Relaxed surfaces of Mo2V2O11 (Pmmn)

Miller indices refer to the conventional cell with roughly a = 26.8 Å, b = 3.6 Å, c = 4.1 Å. A slab's termination, or an adsorbate's site, needn't be the most stable one. Unless it was free, the lattice is the bulk crystal's, which may come from another functional.

A (001) slab (12 Mo, 66 O and 12 V atoms), relaxed in r2SCAN:
90
Lattice="3.6688 0 0 0 26.3772 0 0 0 27.0442" pbc="T T F"
O 1.834 11.277 7.131
O 1.834 15.1 7.131
O 1.834 7.646 7.21
O 1.834 18.731 7.21
V 1.834 7.686 8.771
Mo 1.834 11.309 8.79
Mo 1.834 15.068 8.79
V 1.834 18.691 8.771
O 1.834 13.189 9.103
O 1.834 1.829 9.248
O 0 3.671 9.209
O 0 7.255 9.2
O 1.834 9.384 9.166
O 0 11.259 9.23
O 0 15.118 9.23
O 1.834 16.993 9.166
O 0 19.122 9.2
O 0 22.706 9.209
O 1.834 24.548 9.248
O 0 0 9.307
O 1.834 5.693 9.307
O 1.834 20.684 9.307
Mo 0 1.868 9.719
V 0 5.416 9.749
V 0 20.962 9.749
Mo 0 24.509 9.719
O 0 5.344 11.321
O 0 21.033 11.321
O 0 1.899 11.401
O 1.834 11.343 11.392
O 1.834 15.034 11.392
O 0 24.479 11.401
O 1.834 7.694 11.454
O 1.834 18.683 11.454
V 1.834 7.718 13.028
V 1.834 18.66 13.028
Mo 1.834 11.321 13.072
Mo 1.834 15.056 13.072
O 1.834 9.447 13.414
O 1.834 13.189 13.439
O 1.834 16.93 13.414
O 1.834 1.881 13.549
O 0 7.37 13.452
O 0 11.308 13.496
O 0 15.07 13.496
O 0 19.008 13.452
O 1.834 24.496 13.549
O 0 0 13.605
O 0 3.741 13.631
O 1.834 5.819 13.593
O 1.834 20.558 13.593
O 0 22.636 13.631
Mo 0 1.868 13.972
V 0 5.471 14.016
V 0 20.906 14.016
Mo 0 24.51 13.972
O 0 5.495 15.59
O 1.834 11.29 15.644
O 1.834 15.087 15.644
O 0 20.882 15.59
O 0 1.846 15.653
O 1.834 7.845 15.723
O 1.834 18.532 15.723
O 0 24.531 15.653
V 1.834 7.773 17.295
Mo 1.834 11.321 17.325
Mo 1.834 15.056 17.325
V 1.834 18.604 17.295
O 0 7.496 17.737
O 1.834 13.189 17.737
O 0 18.881 17.737
O 1.834 1.929 17.814
O 1.834 5.933 17.845
O 1.834 9.517 17.835
O 0 11.359 17.796
O 0 15.018 17.796
O 1.834 16.86 17.835
O 1.834 20.444 17.845
O 1.834 24.448 17.814
O 0 0 17.942
O 0 3.804 17.878
O 0 22.573 17.878
Mo 0 1.88 18.254
V 0 5.503 18.273
V 0 20.874 18.273
Mo 0 24.497 18.254
O 0 5.543 19.834
O 0 20.835 19.834
O 0 1.911 19.913
O 0 24.466 19.913
